Relaxed crystal structures

Mg4Hf3N7 (R3), relaxed in r2SCAN:
{"group": "R3", "cell": {"a": 8.325, "c": 7.756}, "sites": [["Mg", "3a", 0, 0, 0], ["Mg", "9b", 0.5679, 0.8551, -0.013], ["Hf", "9b", 0.4221, 0.1404, -0.0107], ["N", "3a", 0, 0, 0.5029], ["N", "9b", 0.4244, 0.132, 0.4912], ["N", "9b", 0.573, 0.8529, 0.4846]]}

NaCa3Hf4N8 (R-3m), relaxed in r2SCAN:
{"group": "R-3m", "cell": {"a": 6.535, "c": 16.799}, "sites": [["Na", "3a", 0, 0, 0], ["Ca", "9e", 0.5, 0, 0], ["Hf", "3b", 0, 0, 0.5], ["Hf", "9d", 0.5, 0, 0.5], ["N", "6c", 0, 0, 0.2378], ["N", "18h", 0.4984, 0.5016, 0.236]]}

Ca7MnHf6N14 (R-3), relaxed in r2SCAN:
{"group": "R-3", "cell": {"a": 8.607, "c": 16.678}, "sites": [["Ca", "3a", 0, 0, 0], ["Ca", "18f", 0.4309, 0.1442, -0.0015], ["Mn", "3b", 0, 0, 0.5], ["Hf", "18f", 0.4258, 0.1421, 0.5], ["N", "6c", 0, 0, 0.2382], ["N", "18f", 0.4275, 0.1425, 0.2381], ["N", "18f", 0.565, 0.8523, 0.2364]]}

Ca7FeHf6N14 (P-1), relaxed in r2SCAN:
{"group": "P-1", "cell": {"a": 7.442, "b": 7.443, "c": 7.515, "alpha": 70.86, "beta": 70.37, "gamma": 70.44}, "sites": [["Ca", "1a", 0, 0, 0], ["Ca", "2i", 0.1465, 0.5718, 0.2859], ["Ca", "2i", 0.2881, 0.1467, 0.5714], ["Ca", "2i", 0.4307, 0.7117, 0.8518], ["Fe", "1h", 0.5, 0.5, 0.5], ["Hf", "2i", 0.0741, 0.7834, 0.642], ["Hf", "2i", 0.2188, 0.3569, 0.9307], ["Hf", "2i", 0.3588, 0.9225, 0.2123], ["N", "2i", 0.0457, 0.9037, 0.3352], ["N", "2i", 0.0947, 0.6669, 0.9506], ["N", "2i", 0.204, 0.4761, 0.6141], ["N", "2i", 0.2358, 0.2389, 0.2399], ["N", "2i", 0.334, 0.0487, 0.9036], ["N", "2i", 0.3867, 0.7968, 0.5206], ["N", "2i", 0.4742, 0.6259, 0.1763]]}

Mn3Hf2N5 (R-3m), relaxed in r2SCAN:
{"group": "R-3m", "cell": {"a": 3.178, "c": 37.998}, "sites": [["Mn", "3a", 0, 0, 0], ["Mn", "6c", 0, 0, 0.1964], ["Hf", "6c", 0, 0, 0.4016], ["N", "6c", 0, 0, 0.0996], ["N", "6c", 0, 0, 0.2967], ["N", "3b", 0, 0, 0.5]]}

KBa4Hf5N10 (P4/n), relaxed in r2SCAN:
{"group": "P4/n", "origin": 2, "cell": {"a": 9.191, "c": 8.48}, "sites": [["K", "2c", 0.25, 0.25, 0.8457], ["Ba", "8g", 0.6492, 0.046, 0.8539], ["Hf", "2c", 0.25, 0.25, 0.4253], ["Hf", "8g", 0.6493, 0.0518, 0.4127], ["N", "2c", 0.25, 0.25, 0.1928], ["N", "8g", 0.6444, 0.0637, 0.1794], ["N", "2b", 0.25, 0.75, 0.5], ["N", "8g", 0.4514, 0.1497, 0.5069]]}

KBa7Hf8N16 (Amm2), relaxed in r2SCAN:
{"group": "Amm2", "cell": {"a": 4.123, "b": 16.449, "c": 16.895}, "sites": [["K", "2a", 0, 0, 0.4198], ["Ba", "2a", 0, 0, 0.9264], ["Ba", "4d", 0, 0.2476, 0.4254], ["Ba", "4e", 0.5, 0.1267, 0.0767], ["Ba", "4e", 0.5, 0.3812, 0.0692], ["Hf", "2a", 0, 0, 0.209], ["Hf", "2a", 0, 0, 0.7104], ["Hf", "4d", 0, 0.2512, 0.2074], ["Hf", "4e", 0.5, 0.1258, 0.2935], ["Hf", "4e", 0.5, 0.375, 0.2939], ["N", "2a", 0, 0, 0.0912], ["N", "2a", 0, 0, 0.594], ["N", "4d", 0, 0.2508, 0.0901], ["N", "4e", 0.5, 0.1353, 0.4097], ["N", "4e", 0.5, 0.3769, 0.4115], ["N", "2b", 0.5, 0, 0.2509], ["N", "2b", 0.5, 0, 0.7524], ["N", "4e", 0.5, 0.2506, 0.2492], ["N", "4d", 0, 0.1262, 0.2492], ["N", "4d", 0, 0.3752, 0.2534]]}

CsBa7Hf8N16 (Amm2), relaxed in r2SCAN:
{"group": "Amm2", "cell": {"a": 4.133, "b": 16.495, "c": 17.013}, "sites": [["Cs", "2a", 0, 0, 0.4223], ["Ba", "2a", 0, 0, 0.9265], ["Ba", "4d", 0, 0.25, 0.4251], ["Ba", "4e", 0.5, 0.1265, 0.0769], ["Ba", "4e", 0.5, 0.3791, 0.071], ["Hf", "2a", 0, 0, 0.2089], ["Hf", "2a", 0, 0, 0.7136], ["Hf", "4d", 0, 0.2527, 0.2066], ["Hf", "4e", 0.5, 0.1284, 0.2906], ["Hf", "4e", 0.5, 0.3752, 0.295], ["N", "2a", 0, 0, 0.092], ["N", "2a", 0, 0, 0.5988], ["N", "4d", 0, 0.2539, 0.0899], ["N", "4e", 0.5, 0.142, 0.4058], ["N", "4e", 0.5, 0.377, 0.4119], ["N", "2b", 0.5, 0, 0.2515], ["N", "2b", 0.5, 0, 0.7554], ["N", "4e", 0.5, 0.252, 0.2465], ["N", "4d", 0, 0.1273, 0.2468], ["N", "4d", 0, 0.3752, 0.2555]]}

RbBa7Hf8N16 (Amm2), relaxed in r2SCAN:
{"group": "Amm2", "cell": {"a": 4.127, "b": 16.477, "c": 16.931}, "sites": [["Rb", "2a", 0, 0, 0.4196], ["Ba", "2a", 0, 0, 0.9264], ["Ba", "4d", 0, 0.2489, 0.4252], ["Ba", "4e", 0.5, 0.1266, 0.0768], ["Ba", "4e", 0.5, 0.3803, 0.0696], ["Hf", "2a", 0, 0, 0.2093], ["Hf", "2a", 0, 0, 0.7112], ["Hf", "4d", 0, 0.2518, 0.207], ["Hf", "4e", 0.5, 0.1271, 0.2925], ["Hf", "4e", 0.5, 0.3752, 0.2941], ["N", "2a", 0, 0, 0.0918], ["N", "2a", 0, 0, 0.5954], ["N", "4d", 0, 0.2518, 0.0899], ["N", "4e", 0.5, 0.1385, 0.4083], ["N", "4e", 0.5, 0.3772, 0.4115], ["N", "2b", 0.5, 0, 0.2519], ["N", "2b", 0.5, 0, 0.7532], ["N", "4e", 0.5, 0.2513, 0.2481], ["N", "4d", 0, 0.1267, 0.2484], ["N", "4d", 0, 0.3753, 0.2539]]}

KBa7Hf8N16 (P4mm), relaxed in r2SCAN:
{"group": "P4mm", "cell": {"a": 8.235, "c": 8.448}, "sites": [["K", "1a", 0, 0, 0.8438], ["Ba", "1b", 0.5, 0.5, 0.8527], ["Ba", "2c", 0.5, 0, 0.8481], ["Ba", "4d", 0.2454, 0.2454, 0.1459], ["Hf", "1a", 0, 0, 0.4238], ["Hf", "1b", 0.5, 0.5, 0.414], ["Hf", "2c", 0.5, 0, 0.4152], ["Hf", "4d", 0.2508, 0.2508, 0.5871], ["N", "1a", 0, 0, 0.191], ["N", "1b", 0.5, 0.5, 0.1799], ["N", "2c", 0.5, 0, 0.1799], ["N", "4d", 0.258, 0.258, 0.821], ["N", "4e", 0.2519, 0, 0.5043], ["N", "4f", 0.2501, 0.5, 0.4991]]}

KBa7Hf8N16 (R-3m), relaxed in r2SCAN:
{"group": "R-3m", "cell": {"a": 6.739, "c": 37.752}, "sites": [["K", "3a", 0, 0, 0], ["Ba", "9e", 0.5, 0, 0], ["Ba", "3b", 0, 0, 0.5], ["Ba", "9d", 0.5, 0, 0.5], ["Hf", "6c", 0, 0, 0.25], ["Hf", "18h", 0.501, 0.499, 0.2505], ["N", "6c", 0, 0, 0.1136], ["N", "18h", 0.4992, 0.5008, 0.1143], ["N", "6c", 0, 0, 0.3861], ["N", "18h", 0.498, 0.502, 0.3869]]}
